Relaxed crystal structures

Ho4BS3 (R-3m), relaxed in r2SCAN:
{"group": "R-3m", "cell": {"a": 3.82, "c": 38.585}, "sites": [["Ho", "6c", 0, 0, 0.3699], ["Ho", "6c", 0, 0, 0.1255], ["B", "3a", 0, 0, 0], ["S", "6c", 0, 0, 0.2496], ["S", "3b", 0, 0, 0.5]]}

Ho4BS3 (R-3m), relaxed in LDA:
{"group": "R-3m", "cell": {"a": 3.746, "c": 37.521}, "sites": [["Ho", "6c", 0, 0, 0.3706], ["Ho", "6c", 0, 0, 0.1246], ["B", "3a", 0, 0, 0], ["S", "6c", 0, 0, 0.2508], ["S", "3b", 0, 0, 0.5]]}

Y4NiS3 (R-3m), relaxed in LDA:
{"group": "R-3m", "cell": {"a": 3.779, "c": 38.969}, "sites": [["Y", "6c", 0, 0, 0.3739], ["Y", "6c", 0, 0, 0.1257], ["Ni", "3a", 0, 0, 0], ["S", "6c", 0, 0, 0.2486], ["S", "3b", 0, 0, 0.5]]}

Sc4BS3 (R-3m), relaxed in r2SCAN:
{"group": "R-3m", "cell": {"a": 3.609, "c": 36.54}, "sites": [["Sc", "6c", 0, 0, 0.3688], ["Sc", "6c", 0, 0, 0.1248], ["B", "3a", 0, 0, 0], ["S", "6c", 0, 0, 0.2503], ["S", "3b", 0, 0, 0.5]]}

Sc4BS3 (R-3m), relaxed in LDA:
{"group": "R-3m", "cell": {"a": 3.535, "c": 35.422}, "sites": [["Sc", "6c", 0, 0, 0.3696], ["Sc", "6c", 0, 0, 0.1241], ["B", "3a", 0, 0, 0], ["S", "6c", 0, 0, 0.2515], ["S", "3b", 0, 0, 0.5]]}
